Relaxed surfaces of BiNb3O16KNa11 (C2)

Miller indices refer to the conventional cell with roughly a = 11.3 Å, b = 13.1 Å, c = 5.8 Å, beta = 107.6°. A slab's termination, or an adsorbate's site, needn't be the most stable one. Unless it was free, the lattice is the bulk crystal's, which may come from another functional.

A (110) slab (4 Bi, 4 K, 44 Na, 12 Nb and 64 O atoms), relaxed in r2SCAN with the first 60 atoms held:
128
Lattice="9.405 0 0 -4.3835 10.456 0 0 0 32.2415" pbc="T T F"
O 8.328 2.333 12.033
O 1.434 7.561 12.033
Na -1.027 4.617 12.912
O 1.501 4.897 12.864
Na 1.484 9.845 12.912
O 4.012 10.125 12.864
O 5.603 4.784 13.008
O -1.291 10.012 13.008
Nb 3.737 4.639 13.071
Nb -3.157 9.867 13.071
O 0.954 1.241 13.835
O 3.465 6.469 13.835
O 6.304 1.496 13.911
O -0.591 6.724 13.911
Na 3.51 1.531 14.014
Na 6.021 6.759 14.014
Nb 8.176 1.521 14.09
Nb 1.282 6.749 14.09
O 3.549 3.688 14.673
O -3.345 8.916 14.673
O -1.052 3.249 14.794
O 1.459 8.477 14.794
Na 1.242 3.487 15.074
Na 5.924 3.589 15.077
Na 3.753 8.715 15.074
Na -0.97 8.817 15.077
O 8.281 0.534 15.674
O 1.387 5.762 15.674
Na 1.098 0.44 16.107
K 5.822 0.421 16.134
K -1.073 5.649 16.134
Na 3.609 5.668 16.107
O 3.338 0.307 16.522
O 5.849 5.535 16.522
Na 8.186 2.502 17.152
Na 3.445 2.572 17.219
Na 1.292 7.73 17.152
Na 5.956 7.8 17.219
O 1.125 2.471 17.386
O 5.746 2.847 17.425
O 3.636 7.699 17.386
O -1.148 8.075 17.425
Nb 5.931 4.572 18.136
Nb -0.964 9.8 18.136
Na 1.194 4.561 18.213
Na 3.704 9.789 18.213
O 3.727 4.745 18.311
O -3.167 9.973 18.311
O -1.618 4.617 18.35
O 0.893 9.845 18.35
O 8.326 1.341 19.197
Bi 0.991 1.441 19.179
O 1.432 6.569 19.197
Bi 3.501 6.669 19.179
O 3.185 1.204 19.347
Na 5.805 1.48 19.303
O 5.696 6.432 19.347
Na -1.089 6.708 19.303
O 5.759 3.886 20.235
O -1.135 9.114 20.235
K 6.08 5.133 7.631
Na 4.14 10.216 7.825
O 3.739 4.831 8.205
O -3.169 10.02 8.217
Na 1.365 1.763 8.88
O 8.225 1.597 9.042
Na 5.868 1.736 9.032
Na 3.686 6.971 9.005
Na -0.851 7.061 8.969
O 3.612 2.071 9.142
O 1.392 6.924 9.135
O 6.147 7.259 9.081
Nb 3.769 3.82 9.716
Nb -3.046 9.015 9.731
O 5.69 3.848 9.906
O 4.063 9.141 9.899
Na -1.085 3.621 10.036
O 1.579 3.869 10.018
O -1.203 9.04 10.023
Na 1.229 8.918 10.073
Bi 8.211 0.553 10.85
O -0.775 5.687 10.846
Bi 1.313 5.783 10.82
O 6.141 0.469 10.893
Na 3.579 0.682 10.938
O 0.996 0.36 11.016
O 3.525 5.594 11.037
Na 6.124 5.886 10.961
Na 5.934 2.652 11.933
O 3.613 3.037 11.944
Na 3.779 7.839 11.924
O -3.312 8.278 11.908
Na 1.302 2.616 11.953
Na -0.962 7.833 11.964
Na 3.412 3.463 20.248
Na 1.258 8.703 20.232
Na -1.253 3.429 20.254
Na -3.45 8.701 20.26
O 1.057 3.167 20.38
O 3.604 8.388 20.414
Na 8.021 0.22 21.234
O 1.165 0.498 21.201
Na 1.162 5.42 21.247
O 3.698 5.752 21.221
O -1.595 5.671 21.305
Nb 3.422 0.313 21.409
O 5.311 0.443 21.365
Nb 5.936 5.542 21.37
O 3.108 2.115 22.141
Na 5.809 2.488 22.124
Na -0.945 7.674 22.075
O 5.671 7.314 22.24
O 1.486 7.527 22.249
O 8.401 2.247 22.374
Nb 0.939 2.268 22.502
Nb 3.341 7.541 22.48
O -1.109 9.717 22.927
O 5.848 4.562 22.999
O 1.081 4.023 23.087
Na -1.155 4.371 23.126
Na -3.418 9.566 23.119
Na 3.316 4.344 23.25
O 3.556 9.297 23.153
Na 1.158 9.52 23.224
O 1.008 1.228 24.002
O 3.511 6.513 23.987
Na 5.596 6.332 24.329
K 8.093 0.934 24.632

A (100) slab (2 Bi, 2 K, 22 Na, 6 Nb and 32 O atoms), relaxed in r2SCAN with the first 24 atoms held:
64
Lattice="5.7997 0 0 0 13.0674 0 0 0 29.1097" pbc="T T F"
O 2.667 9.507 12.934
O 2.714 3.424 13.029
O 2.464 6.528 13.05
O 0.197 7.986 13.104
O 0.091 5.063 13.182
O 0.006 11.666 13.547
O 2.474 0 13.561
O 5.794 1.417 13.59
Nb 0.839 0.005 14.478
Na 3.81 4.896 14.461
Na 3.847 8.227 14.513
Na 3.681 1.693 14.597
Na 0.872 3.268 14.559
Nb 0.889 6.539 14.631
Na 0.856 9.802 14.551
Na 3.718 11.429 14.648
O 5.054 6.534 15.549
O 1.733 7.95 15.52
O 1.722 5.132 15.562
O 1.637 11.596 15.927
O 1.531 1.452 16.006
O 4.814 9.958 16.081
O 5.064 13.061 16.06
O 4.861 2.973 16.176
O 2.056 11.401 7.923
O 4.06 0.697 8.858
Na 2.657 9.345 9.036
Na 0.202 1.829 9.145
Na 0.06 11.122 9.173
Nb 2.817 12.447 9.21
O 3.763 11.209 10.234
O 1.385 0.005 10.285
O 1.048 6.418 10.73
O 3.324 8.013 10.714
O 0.906 9.508 10.659
O 0.75 3.305 10.811
K 4.722 0.03 11.71
Na 4.749 6.655 11.71
Na 4.67 9.614 11.743
Nb 1.818 8.285 11.759
Na 1.747 1.593 11.942
Bi 1.628 4.841 11.855
Na 1.788 11.353 11.968
Na 4.837 3.198 12.26
Na 2.691 9.732 16.85
Na 5.739 4.819 17.142
Na 5.78 8.127 17.168
Bi 0.1 11.375 17.255
Na 2.779 0.121 17.4
Nb 5.71 1.752 17.351
Na 2.857 3.08 17.367
K 2.806 6.564 17.4
O 0.978 9.839 18.299
O 4.204 1.479 18.396
O 0.68 12.952 18.379
O 0.822 2.975 18.45
O 0.343 6.539 18.824
O 3.765 4.675 18.875
Na 1.668 4.589 19.937
Nb 4.711 5.913 19.899
Na 1.526 8.363 19.964
Na 4.871 2.812 20.073
O 3.468 7.23 20.251
O 5.471 4.867 21.186

A (110) slab (2 Bi, 2 K, 22 Na, 6 Nb and 32 O atoms), relaxed in r2SCAN with the first 29 atoms held:
64
Lattice="5.7997 0 0 1.7281 8.478 0 0 0 31.7812" pbc="T T F"
O 5.891 6.498 12.033
Na 3.81 5.554 12.912
O 2.464 7.711 12.864
O 4.861 2.98 13.008
Nb 5.8 1.361 13.071
O 4.268 0.323 13.835
O 1.722 5.035 13.911
Na 2.9 2.502 14.014
Nb 6.689 6.712 14.09
O 0.939 1.603 14.673
O 5.054 6.123 14.794
Na 5.8 3.787 15.077
Na 3.847 8.088 15.074
O 1.733 7.233 15.674
Na 4.928 0.8 16.107
K 2.9 5.066 16.134
O 4.078 2.876 16.522
Na 1.99 1.992 17.219
Na 5.8 6.296 17.152
O 6.545 3.948 17.425
O 4.814 8.423 17.386
Nb 4.911 3.367 18.136
Na 2.9 7.58 18.213
O 5.709 1.306 18.311
O 4.066 5.021 18.35
Bi 4.072 0.269 19.179
O 6.786 6.925 19.197
O 3.336 2.35 19.347
Na 1.953 4.592 19.303
K 4.353 3.238 7.577
Na 2.33 7.751 7.801
O 5.669 1.267 8.214
Na 1.614 4.616 9.025
O 6.581 6.737 9.043
Na 3.702 0.357 9.068
O 2.414 2.387 9.085
Nb 0.762 1.799 9.772
O 5.68 3.469 9.895
O 3.359 8.184 9.881
Na 4.761 5.886 10.066
O 2.756 5.296 10.844
Bi 1.763 7.143 10.868
O 5.05 0.77 10.988
Na 3.641 2.978 10.994
O 1.496 1.926 11.826
Na 2.889 0.017 11.982
Na 6.649 4.219 11.987
O 5.592 3.522 20.17
Na 1.168 1.602 20.318
Na 4.914 5.838 20.274
O 4.175 8.062 20.312
O 4.842 0.827 21.152
Na 2.092 7.203 21.298
Nb 4.067 2.94 21.434
O 3.121 4.571 21.36
O 2.59 1.853 22.143
Na 1.05 4.345 22.19
O 5.856 6.596 22.227
Nb 5.037 8.325 22.483
O 5.081 3.247 22.923
O 3.396 7.722 23.078
Na 4.143 5.489 23.345
Na 0.436 1.193 23.499
O 4.223 0.313 23.972

A (010) slab (4 Bi, 4 K, 44 Na, 12 Nb and 64 O atoms), relaxed in r2SCAN with the first 48 atoms held:
128
Lattice="11.0562 0 0 2.4585 11.3358 0 0 0 28.6274" pbc="T T F"
O 7.472 0.772 12.462
O 10.159 1.762 12.498
O 2.126 3.906 12.498
O 4.813 4.896 12.462
O 8.701 6.44 12.462
O 11.388 7.429 12.498
O 3.356 9.574 12.498
O 6.043 10.564 12.462
Na 3.048 1.507 12.739
Na 6.143 2.834 12.682
Na 9.237 4.161 12.739
Na 4.277 7.175 12.739
Na 7.372 8.502 12.682
Na 10.467 9.829 12.739
Nb 0 0 12.811
Nb 1.229 5.668 12.811
O 1.255 0.688 14.019
O 11.03 4.98 14.019
O 2.484 6.356 14.019
O 12.26 10.647 14.019
Na 5.528 0 14.347
Na 8.605 1.424 14.314
Na 0.615 2.834 14.292
Na 3.68 4.244 14.314
Na 6.757 5.668 14.347
Na 9.834 7.092 14.314
Na 1.844 8.502 14.292
Na 4.91 9.912 14.314
O 4.785 2.119 14.47
O 7.5 3.549 14.47
O 6.014 7.787 14.47
O 8.729 9.216 14.47
Na 3.153 1.352 15.941
Bi 6.143 2.834 15.862
Na 9.132 4.316 15.941
Na 4.382 7.02 15.941
Bi 7.372 8.502 15.862
Na 10.362 9.984 15.941
Na 0 0 15.959
Na 1.229 5.668 15.959
O 7.094 0.952 16.109
O 5.191 4.715 16.109
O 8.324 6.62 16.109
O 6.42 10.383 16.109
O 9.766 2.042 16.178
O 2.519 3.626 16.178
O 10.995 7.71 16.178
O 3.749 9.294 16.178
Na 8.685 1.189 7.823
Na 9.925 6.781 7.838
Na 4.851 10.186 7.82
Na 0.832 2.896 7.89
O 1.372 0.761 7.977
O 10.942 4.88 7.991
O 2.575 6.499 7.964
Na 12.878 8.528 7.993
O 12.15 10.604 7.984
Bi 0.008 0.025 9.314
Bi 1.311 5.647 9.272
Na 2.912 1.468 9.532
O 10.099 1.91 9.533
Na 4.172 6.981 9.462
O 11.312 7.562 9.53
O 3.424 9.458 9.523
O 7.451 0.896 9.622
Na 6.111 2.868 9.615
O 2.161 3.745 9.634
Na 9.444 4.241 9.559
O 8.669 6.554 9.626
Na 10.637 9.909 9.569
O 6.077 10.435 9.623
O 4.862 4.795 9.677
Na 7.381 8.485 9.703
K 5.527 0.011 11.027
O 1.336 0.45 11.031
O 4.332 2.42 11.043
O 7.99 3.23 11.04
O 10.959 5.243 11.03
O 2.569 6.131 11.033
O 5.523 8.108 11.038
O 9.218 8.892 11.049
O 12.192 10.896 11.029
Nb 8.537 1.434 11.091
Na 11.668 2.858 11.091
Nb 3.764 4.232 11.057
K 6.76 5.66 11.057
Nb 9.788 7.08 11.083
Na 1.869 8.461 11.06
Nb 4.974 9.905 11.085
O 4.786 2.37 17.526
O 7.503 3.308 17.526
Na 6.784 5.633 17.544
O 6.021 8.048 17.527
O 8.706 8.98 17.548
Na 5.521 0.024 17.592
O 1.836 0.399 17.592
Nb 8.67 1.404 17.632
K 0.616 2.841 17.642
Nb 3.612 4.264 17.622
O 10.477 5.253 17.609
O 3.04 6.078 17.599
Nb 9.918 7.051 17.618
Nb 4.854 9.937 17.598
O 11.711 10.925 17.592
K 1.856 8.488 17.674
O 7.067 1.076 18.942
O 5.247 4.626 18.941
O 9.771 1.97 18.995
O 2.534 3.687 18.995
O 8.27 6.733 18.956
O 10.981 7.639 18.994
O 6.424 10.257 19.009
Na 11.028 0.036 19.051
Na 3.267 1.479 19.137
Na 1.241 5.652 19.144
Na 4.531 6.997 19.071
O 3.774 9.396 19.054
Na 10.339 9.879 19.122
Na 9.095 4.197 19.19
Nb 7.453 8.492 19.342
Nb 6.15 2.865 19.367
O 4.945 2.048 20.465
O 7.378 3.621 20.47
O 6.144 7.785 20.473
O 8.628 9.305 20.454
Na 5.893 0.117 20.726
Na 6.771 5.686 20.685
Na 5.073 9.642 20.815

A (241) slab (5 Bi, 5 K, 55 Na, 15 Nb and 80 O atoms), relaxed in r2SCAN with the first 34 atoms held:
160
Lattice="9.405 0 0 0.311 18.5289 0 0 0 25.8171" pbc="T T F"
O 1.03 6.705 10.989
O 8.003 11.554 12.479
O 5.84 13.856 12.517
O 8.014 1.839 12.697
O 0.994 18.26 12.707
O 1.036 14.194 12.822
O 3.085 16.157 12.821
Na 0.919 2.183 12.922
Na 5.636 2.187 12.919
Na 7.968 4.408 12.946
Bi 3.377 4.498 12.852
O 5.446 4.579 12.914
O 3.151 6.607 12.943
Nb 0.948 6.84 12.863
Na 5.685 6.815 12.938
Na 3.433 9.039 12.943
Na 8.097 9.131 12.915
K 1.057 11.448 12.941
Na 5.78 11.443 12.908
Na 3.465 13.764 12.922
Na 5.879 16.079 12.898
O 8.435 16.419 12.868
O 6.297 18.296 12.886
Na 3.521 18.488 12.875
O 8.496 6.704 13.035
O 1.132 8.701 13.004
Na 8.147 13.856 12.966
Nb 1.213 16.054 12.97
Nb 8.163 18.397 13.008
O 3.26 2.395 13.117
O 1.183 4.634 13.11
O 5.753 9.055 13.138
O 3.54 11.376 13.338
O 1.108 16.224 14.829
K 5.5 2.221 7.754
Na 1.223 6.797 7.838
O 7.293 6.997 7.933
O 7.569 15.818 8.037
O 3.033 2.216 8.14
Na 7.931 4.556 8.134
O 3.521 7.157 8.141
Na 7.758 9.166 8.111
Bi 8.111 13.654 8.136
O 3.853 15.841 8.078
Na 0.785 2.206 8.153
O 0.836 4.597 8.165
O 5.415 4.961 8.168
O 1.469 9.019 8.193
O 5.301 8.99 8.238
Na 1.02 11.323 8.157
Na 5.633 11.326 8.216
Na 3.35 13.514 8.183
O 0.795 13.782 8.218
Na 1.39 15.989 8.154
Na 3.402 18.439 8.188
Na 3.136 4.494 8.314
O 3.374 11.083 8.255
O 5.785 17.881 8.344
Na 8.161 18.243 8.253
Nb 5.506 6.806 8.452
O 7.952 11.483 8.485
Nb 5.645 16.056 8.546
O 1.06 18.189 8.46
O 7.927 2.046 8.603
Nb 3.314 9.205 8.577
O 5.752 13.844 8.579
O 5.549 6.858 10.302
O 7.886 13.612 10.296
K 8.07 6.688 10.433
O 3.314 9.178 10.437
O 5.735 15.834 10.43
Na 3.226 2.164 10.472
Nb 7.814 2.183 10.458
Na 0.939 4.361 10.494
Na 5.582 4.415 10.546
Na 0.943 9.012 10.538
O 7.979 9.513 10.502
O 0.622 11.498 10.475
Na 1.022 13.853 10.527
Bi 1.173 18.375 10.499
O 0.606 1.925 10.592
O 5.95 2.062 10.596
Na 3.241 6.734 10.592
Nb 8.176 11.357 10.605
O 5.895 11.708 10.575
O 3.762 13.634 10.58
Na 3.372 16.052 10.599
Na 8.171 16.079 10.588
O 3.25 18.398 10.572
Na 5.707 18.419 10.633
O 8.003 4.027 10.653
Na 5.681 9.169 10.711
Na 3.226 11.434 10.662
Nb 5.623 13.585 10.652
O 8.368 18.474 10.738
O 3.251 4.409 10.815
O 1.067 16.238 10.769
O 8.329 18.494 14.861
O 3.215 4.391 15.085
O 1.098 6.516 15.062
O 3.256 0.351 15.175
O 1.234 2.576 15.213
Na 5.794 4.496 15.208
O 8.435 4.466 15.232
Na 3.383 6.729 15.201
Na 1.027 9.063 15.248
Bi 6.05 9.27 15.163
Nb 3.437 11.591 15.216
Na 5.924 13.721 15.188
Na 8.317 16.151 15.236
Na 0.913 0.022 15.312
O 5.313 2.298 15.284
Nb 0.9 4.5 15.339
Na 8.185 6.83 15.294
O 8.138 9.276 15.27
O 5.577 11.363 15.304
Na 8.404 11.505 15.264
Na 1.192 13.886 15.309
Na 5.982 18.505 15.281
Nb 3.437 2.203 15.369
Na 7.969 2.201 15.354
O 1.583 11.425 15.424
O 3.572 13.427 15.37
O 8.263 13.752 15.401
K 3.467 16.221 15.411
O 3.426 9.199 15.468
O 5.781 6.796 15.589
O 6.004 16.08 15.571
O 3.276 2.343 17.223
O 1.086 4.674 17.187
Nb 3.403 9.123 17.343
O 3.629 11.099 17.377
Bi 8.274 13.708 17.445
Nb 6.018 16.152 17.417
Nb 5.802 6.887 17.468
O 3.605 7.157 17.501
Na 0.994 2.161 17.626
Na 3.359 4.654 17.555
Na 1.139 6.873 17.557
O 1.307 18.333 17.623
Na 8.434 18.49 17.614
O 8.141 2.243 17.661
Na 8.131 4.53 17.692
O 7.635 7.085 17.714
Na 8.328 9.316 17.711
Na 1.216 11.507 17.74
Na 5.899 11.463 17.727
O 8.23 11.658 17.697
Na 3.68 13.722 17.749
O 0.898 13.868 17.736
O 6.195 13.926 17.702
O 6.13 17.983 17.693
Na 3.577 18.429 17.671
O 1.6 9.113 17.797
O 8.042 15.839 17.767
O 5.385 8.902 17.906
O 4.247 15.9 17.911
O 5.6 5.136 17.975
Na 1.003 16.161 17.995
K 5.702 2.224 18.17
